Relaxed structures: R-3c LaCuO3(10-14) on Ama2 Sr2GeSe4(100)

2 cells of LaCuO3(10-14) on 2 of Sr2GeSe4(100), with [20-2-1] along [001]; the film is strained by −3.2% and −3.5% in the plane and +2.8% along its normal. The learned potential PET-MAD placed the film on the substrate, for up to three pairs of terminations. DFT then relaxed up to 6 Å on each side of the interface, with the rest of the substrate held and the rest of the film rigid, and the same atoms of each slab alone.

The interface (20 Cu, 8 Ge, 20 La, 60 O, 32 Se and 16 Sr atoms), relaxed in r2SCAN+rVV10:
156
Lattice="4.2842 6.0814 0 -8.6325 6.0814 0 0 0 48" pbc="T T F"
Sr -8.513 6.021 6.802
Se 1.458 6.851 7.04
Se -5.486 6.53 7.118
Se -2.142 7.583 8.595
Se -2.486 4.255 8.82
Ge -4.462 7.771 8.855
Se -4.857 10.132 8.935
Se 0.225 1.731 9.047
Ge -2.149 1.953 8.97
Sr 0.637 4.69 9.104
Sr -5.51 4.27 9.329
Se -5.17 6.9 10.944
Se 1.234 7.047 10.944
Sr -2.142 6.195 11.415
Sr -4.351 12.145 11.494
Se -0.351 3.495 12.119
Se -2.526 9.577 12.119
Sr -2.434 2.212 14.068
Ge -6.107 4.638 14.068
Ge 0.352 4.638 14.068
Se -3.778 5.083 14.068
Se 2.68 5.083 14.068
Se -7.174 6.765 14.068
Se -0.715 6.765 14.068
Sr -4.608 8.293 14.068
Se -0.351 3.495 16.016
Se -2.526 9.577 16.016
Sr 0.001 0.002 16.641
Sr -2.173 6.083 16.641
Se -5.223 6.927 17.267
Se 1.236 6.927 17.267
Se 0.153 1.604 19.215
Ge -2.209 1.893 19.215
Se -2.574 4.235 19.215
Sr -5.73 4.534 19.215
Sr 0.728 4.534 19.215
Se -2.021 7.685 19.215
Ge -4.383 7.974 19.215
Se -4.748 10.316 19.215
Se -5.223 6.927 21.163
Se 1.236 6.927 21.163
Sr -2.114 6.16 21.884
Sr 0.068 0.474 22.038
Se -2.774 9.926 22.056
Se -0.034 3.592 22.766
Sr -5.335 8.933 23.412
Se -3.804 4.316 23.904
Ge -6.17 4.448 24.146
Ge 0.553 5.134 24.456
Se -0.823 6.975 24.618
Se 2.86 5.517 24.674
Se -6.704 6.66 24.825
Sr -2.335 2.148 25.488
Se -3.103 9.152 25.591
Sr -3.616 6.221 26.237
Se -0.037 4.065 26.651
O -1.156 5.27 27.407
O -2.462 1.783 27.814
O -4.565 7.691 27.909
O -6.61 4.804 27.979
O -3.938 5.083 28.417
Cu 1.171 3.726 28.826
Cu 3.179 6.845 28.833
Cu -5.328 3.871 28.914
O 2.042 5.363 28.882
O 0.174 2.149 28.984
Cu -3.307 6.818 29.038
La -4.158 9.799 28.99
La 0.051 6.822 29.126
La -2.07 3.712 29.245
La -6.445 6.81 29.176
O -2.138 8.378 29.169
O -4.199 3.024 30.137
O -4.36 12.012 30.088
O -2.187 6.051 30.296
O -6.381 9.204 30.311
O -0.036 4.497 30.428
O -1.993 1.549 30.629
O -6.218 4.695 30.644
O -4.398 7.396 30.584
O -4.106 9.776 31.649
La 2.202 5.278 31.679
O 0.122 6.778 31.655
Cu -3.192 2.277 31.838
La 0.031 2.293 31.849
Cu -7.509 5.334 31.808
Cu -1.04 5.325 31.804
Cu -5.362 8.367 31.823
La -2.132 8.351 31.773
O -2.23 3.88 31.914
O -6.643 6.981 31.921
La -4.261 5.319 31.958
O 4.14 5.972 33.033
O -0.143 9.032 33.071
O 0.046 4.454 33.18
O -1.973 6.198 33.211
O -4.3 7.504 33.213
O -6.268 9.28 33.207
O -6.4 4.71 33.347
O -2.089 1.668 33.357
Cu -1.003 0.782 34.599
O 0.25 2.172 34.599
Cu -5.319 3.823 34.599
La -2.081 3.816 34.6
Cu 1.139 3.822 34.598
O -4.066 5.213 34.599
O 2.03 5.47 34.594
La -6.397 6.857 34.6
Cu -3.177 6.863 34.598
La 0.043 6.867 34.599
O -2.286 8.511 34.594
La -4.273 9.908 34.599
O -0.101 4.538 35.877
O -4.417 7.579 35.877
O 0.057 8.972 35.875
O -4.259 12.013 35.875
O -1.933 1.612 36.012
O -6.25 4.653 36.012
O 2.241 3.282 36.115
O -2.075 6.323 36.115
Cu -3.15 2.333 37.338
O -2.248 3.964 37.315
Cu -7.466 5.374 37.338
O -6.564 7.005 37.315
La 0.087 2.336 37.365
La -4.229 5.376 37.365
Cu -1.026 5.383 37.356
La 2.259 5.371 37.44
O 0.197 6.797 37.411
Cu -5.343 8.424 37.356
La -2.057 8.412 37.44
O -4.119 9.837 37.411
O 0.077 4.475 38.521
O -4.24 7.516 38.521
O -1.985 1.662 38.597
O -6.301 4.702 38.597
O -4.286 3.045 38.883
O -8.602 6.086 38.883
O -2 6.17 38.971
O -6.317 9.21 38.971
La -1.997 3.812 40.069
O 2.244 5.368 40.105
La 0.166 6.841 40.105
La -6.313 6.853 40.069
O -2.072 8.409 40.105
La -4.151 9.882 40.105
Cu -1.03 0.862 40.226
O 0.288 2.193 40.211
Cu -5.346 3.903 40.226
Cu 1.114 3.879 40.234
O -4.028 5.234 40.211
Cu -3.202 6.92 40.234
O -2.329 1.795 41.211
O -6.645 4.836 41.211
O -0.211 4.804 41.18
O -4.527 7.845 41.18

The strained slab of R-3c LaCuO3(10-14) alone (20 Cu, 20 La and 60 O atoms), relaxed in r2SCAN+rVV10:
100
Lattice="4.2842 6.0814 0 -8.6325 6.0814 0 0 0 26.88" pbc="T T F"
O -2.362 1.706 6.819
O -6.678 4.746 6.819
O -0.22 4.734 6.795
O -4.536 7.775 6.795
Cu -1.075 0.809 7.773
O 0.231 2.151 7.779
Cu -5.391 3.849 7.773
Cu 1.046 3.835 7.777
O -4.087 5.193 7.782
Cu -3.27 6.876 7.776
La -2.049 3.754 7.936
La -6.365 6.794 7.935
La 0.103 6.784 7.919
La -4.213 9.825 7.92
O 2.198 5.313 7.955
O -2.118 8.354 7.955
O -4.26 3.004 9.02
O -8.576 6.045 9.02
O -2.116 6.114 9.076
O -6.433 9.154 9.076
O -0.038 4.432 9.439
O -4.354 7.473 9.439
O -1.972 1.611 9.494
O -6.289 4.652 9.494
O 0.169 6.754 10.527
O -4.148 9.795 10.528
La 2.205 5.295 10.576
La -2.112 8.336 10.576
Cu -3.187 2.296 10.679
La 0.06 2.274 10.674
Cu -7.503 5.337 10.679
La -4.257 5.315 10.673
Cu -1.038 5.324 10.681
Cu -5.355 8.365 10.681
O -2.262 3.917 10.786
O -6.578 6.957 10.786
O 4.173 5.977 11.92
O -0.143 9.017 11.92
O -1.962 6.229 12.046
O -6.279 9.27 12.046
O 0.032 4.46 12.069
O -4.284 7.501 12.069
O -2.079 1.658 12.186
O -6.395 4.698 12.186
Cu -0.998 0.778 13.439
O 0.256 2.167 13.44
Cu -5.314 3.818 13.439
La -2.076 3.811 13.44
Cu 1.144 3.818 13.439
O -4.06 5.208 13.44
O 2.036 5.465 13.434
La -6.392 6.852 13.44
Cu -3.172 6.858 13.439
La 0.049 6.863 13.439
O -2.281 8.506 13.434
La -4.268 9.903 13.439
O -0.096 4.534 14.717
O -4.412 7.575 14.717
O 0.062 8.967 14.716
O -4.254 12.008 14.716
O -1.928 1.608 14.853
O -6.244 4.648 14.853
O 2.247 3.277 14.956
O -2.07 6.318 14.956
Cu -3.145 2.329 16.179
La 0.093 2.331 16.206
O -2.242 3.96 16.155
Cu -7.461 5.369 16.179
La -4.223 5.372 16.206
Cu -1.021 5.378 16.197
O -6.559 7 16.155
Cu -5.337 8.419 16.197
La 2.265 5.366 16.281
O 0.203 6.792 16.252
La -2.051 8.407 16.281
O -4.114 9.833 16.252
O -1.98 1.657 17.438
O 0.082 4.471 17.362
O -6.296 4.698 17.438
O -4.234 7.511 17.362
O -4.28 3.041 17.724
O -8.596 6.081 17.724
O -1.995 6.165 17.812
O -6.311 9.206 17.812
La -1.991 3.808 18.91
O 2.25 5.363 18.946
La -6.308 6.848 18.91
La 0.171 6.837 18.946
O -2.067 8.404 18.946
La -4.145 9.877 18.946
Cu -1.024 0.858 19.067
O 0.293 2.189 19.052
Cu -5.341 3.898 19.067
Cu 1.119 3.875 19.075
O -4.023 5.229 19.052
Cu -3.197 6.915 19.075
O -0.205 4.8 20.021
O -4.521 7.84 20.021
O -2.323 1.79 20.052
O -6.64 4.831 20.052

The interface (20 Cu, 8 Ge, 20 La, 60 O, 32 Se and 16 Sr atoms), relaxed in r2SCAN+rVV10:
156
Lattice="4.2842 6.0814 0 -8.6325 6.0814 0 0 0 48" pbc="T T F"
Sr -8.513 6.021 6.597
Se 1.458 6.851 6.835
Se -5.486 6.53 6.913
Se -2.142 7.583 8.39
Se -2.486 4.255 8.615
Ge -4.462 7.771 8.65
Se -4.857 10.132 8.729
Se 0.225 1.731 8.842
Ge -2.149 1.953 8.765
Sr 0.637 4.69 8.899
Sr -5.51 4.27 9.124
Se -5.17 6.9 10.739
Se 1.234 7.047 10.739
Sr -2.142 6.195 11.21
Sr -4.351 12.145 11.288
Se -0.351 3.495 11.914
Se -2.526 9.577 11.914
Sr -2.434 2.212 13.862
Ge -6.107 4.638 13.862
Ge 0.352 4.638 13.862
Se -3.778 5.083 13.862
Se 2.68 5.083 13.862
Se -7.174 6.765 13.862
Se -0.715 6.765 13.862
Sr -4.608 8.293 13.862
Se -0.351 3.495 15.81
Se -2.526 9.577 15.81
Sr 0.001 0.002 16.436
Sr -2.173 6.083 16.436
Se -5.223 6.927 17.061
Se 1.236 6.927 17.061
Se 0.153 1.604 19.009
Ge -2.209 1.893 19.009
Se -2.574 4.235 19.009
Sr -5.73 4.534 19.009
Sr 0.728 4.534 19.009
Se -2.021 7.685 19.009
Ge -4.383 7.974 19.009
Se -4.748 10.316 19.009
Se -5.223 6.927 20.958
Se 1.236 6.927 20.958
Sr -2.189 6.064 21.573
Sr -8.508 6.16 21.678
Se -0.189 3.548 22.088
Se -2.581 9.596 22.15
Sr -4.907 8.385 23.843
Sr -2.208 2.191 23.988
Se -0.593 6.921 23.971
Ge 0.444 4.768 24.051
Se -3.834 4.911 24.075
Ge -6.171 4.48 24.207
Se 2.751 5.216 24.227
Se -7.188 6.552 24.59
Se -0.253 3.529 25.931
Se -2.684 9.086 25.923
Sr -2.107 6.014 26.385
O -5.269 5.163 28.129
O -0.368 6.36 28.083
O -4.746 9.313 28.104
O -0.97 2.069 28.178
O -2.842 5.803 28.682
Cu 0.354 1.196 29.127
Cu 2.645 4.147 29.109
Cu -3.952 4.327 29.123
Cu -1.643 7.199 29.167
La -2.835 10.267 29.202
O 1.45 2.708 29.272
La -0.568 4.191 29.256
O 3.718 5.665 29.277
La -5.013 7.254 29.265
La 1.492 7.294 29.319
O -0.617 8.767 29.4
O -2.658 3.607 30.297
O 1.474 5.045 30.321
O -7.045 6.472 30.324
O -2.906 7.96 30.326
O -0.618 1.827 30.87
O -4.849 4.938 30.866
O -0.845 6.396 30.861
O -5.115 9.476 30.853
La 3.654 5.693 31.946
O 1.325 7.341 31.898
O -2.91 10.309 31.868
Cu -1.751 2.684 32.029
La 1.494 2.662 32.004
Cu -6.061 5.715 32.016
Cu 0.405 5.7 32.022
Cu -3.905 8.734 32.019
La -0.695 8.783 31.98
O -0.534 4.09 32.101
La -2.827 5.724 32.069
O -4.909 7.17 32.123
O -2.874 3.563 33.249
O 1.66 5.003 33.233
O -7.212 6.574 33.24
O -2.672 8.031 33.252
O -0.859 1.835 33.571
O -5.168 4.883 33.562
O -0.66 6.298 33.573
O -4.964 9.357 33.568
Cu 0.387 1.116 34.794
O 1.278 2.763 34.789
Cu -3.929 4.156 34.794
La -0.706 4.163 34.794
Cu 2.529 4.157 34.793
O 3.784 5.549 34.794
O -3.038 5.803 34.789
La -5.023 7.204 34.794
Cu -1.787 7.198 34.793
La 1.452 7.191 34.795
O -0.532 8.589 34.794
La -2.865 10.232 34.795
O -2.684 3.442 36.07
O 1.438 5.083 36.072
O -7 6.483 36.07
O -2.879 8.124 36.072
O -0.691 1.682 36.33
O -5.007 4.723 36.33
O -0.891 6.365 36.326
O -5.207 9.406 36.326
Cu -1.777 2.598 37.561
La 1.448 2.608 37.61
O -0.575 4.026 37.591
Cu -6.093 5.639 37.561
La -2.869 5.648 37.61
Cu 0.337 5.658 37.563
La 3.578 5.657 37.61
O -4.891 7.067 37.591
O 1.279 7.271 37.58
Cu -3.979 8.699 37.563
La -0.739 8.698 37.61
O -3.037 10.312 37.58
O -2.892 3.488 38.711
O 1.554 4.91 38.713
O -7.209 6.528 38.711
O -2.763 7.95 38.713
O -0.822 1.769 39.23
O -5.138 4.81 39.23
O -0.76 6.286 39.231
O -5.076 9.326 39.231
O 1.319 2.629 40.342
La -0.746 4.073 40.317
O -2.997 5.67 40.342
La -5.062 7.114 40.317
La 1.38 7.126 40.32
La -2.936 10.166 40.32
Cu 0.428 0.983 40.439
Cu -3.888 4.023 40.439
Cu 2.391 4.149 40.439
O 3.647 5.539 40.352
Cu -1.925 7.19 40.439
O -0.67 8.58 40.352
O -2.562 3.131 41.405
O 1.104 5.095 41.406
O -6.878 6.171 41.405
O -3.212 8.136 41.406

The strained slab of R-3c LaCuO3(10-14) alone (20 Cu, 20 La and 60 O atoms), relaxed in r2SCAN+rVV10:
100
Lattice="4.2842 6.0814 0 -8.6325 6.0814 0 0 0 26.88" pbc="T T F"
O -0.925 2.117 6.814
O -5.242 5.158 6.814
O -0.384 6.291 6.813
O -4.7 9.331 6.813
Cu 0.367 1.242 7.782
Cu 2.67 4.169 7.782
Cu -3.949 4.282 7.782
Cu -1.646 7.21 7.782
O 1.441 2.758 7.919
La -0.628 4.228 7.911
O 3.735 5.692 7.93
O -2.875 5.799 7.919
La -4.944 7.268 7.911
La 1.5 7.278 7.915
O -0.581 8.733 7.93
La -2.816 10.318 7.916
O -2.706 3.481 8.977
O 1.493 5.064 8.977
O -7.023 6.522 8.977
O -2.823 8.104 8.978
O -0.617 1.807 9.523
O -4.933 4.848 9.523
O -0.787 6.466 9.523
O -5.103 9.507 9.523
La 1.494 2.673 10.618
La -2.822 5.714 10.618
La 3.637 5.713 10.617
O 1.358 7.314 10.634
La -0.679 8.754 10.617
O -2.958 10.355 10.634
Cu -1.747 2.678 10.674
O -0.546 4.106 10.656
Cu -6.064 5.719 10.674
Cu 0.417 5.703 10.675
O -4.863 7.147 10.657
Cu -3.9 8.744 10.675
O -2.855 3.584 11.89
O 1.645 4.974 11.891
O -7.171 6.624 11.89
O -2.671 8.014 11.891
O -0.843 1.858 12.212
O -5.159 4.899 12.212
O -0.657 6.287 12.211
O -4.974 9.327 12.212
Cu 0.394 1.114 13.431
O 1.286 2.761 13.426
Cu -3.922 4.155 13.431
La -0.699 4.162 13.431
Cu 2.537 4.155 13.43
O 3.792 5.547 13.431
O -3.031 5.802 13.426
La -5.015 7.202 13.431
Cu -1.779 7.196 13.43
La 1.459 7.189 13.432
O -0.524 8.588 13.431
La -2.857 10.23 13.432
O -2.676 3.44 14.707
O 1.445 5.082 14.709
O -6.992 6.481 14.707
O -2.871 8.122 14.709
O -0.683 1.681 14.967
O -4.999 4.721 14.967
O -0.884 6.364 14.963
O -5.2 9.404 14.963
Cu -1.769 2.596 16.198
La 1.455 2.606 16.247
O -0.567 4.024 16.228
Cu -6.086 5.637 16.198
La -2.861 5.647 16.247
Cu 0.345 5.657 16.2
La 3.585 5.655 16.247
O -4.883 7.065 16.228
O 1.286 7.269 16.217
Cu -3.972 8.697 16.2
La -0.731 8.696 16.247
O -3.03 10.31 16.217
O -2.885 3.486 17.348
O -7.201 6.527 17.348
O 1.561 4.908 17.35
O -2.755 7.949 17.35
O -0.814 1.768 17.867
O -5.131 4.809 17.867
O -0.752 6.284 17.868
O -5.069 9.325 17.868
O 1.326 2.628 18.979
La -0.739 4.072 18.954
O 3.654 5.537 18.989
O -2.99 5.668 18.979
La -5.055 7.112 18.954
La 1.387 7.124 18.957
O -0.662 8.578 18.989
La -2.929 10.165 18.957
Cu 0.436 0.981 19.076
Cu -3.881 4.022 19.076
Cu 2.399 4.148 19.076
Cu -1.918 7.188 19.076
O -2.554 3.129 20.042
O 1.111 5.093 20.043
O -6.871 6.17 20.042
O -3.205 8.134 20.043
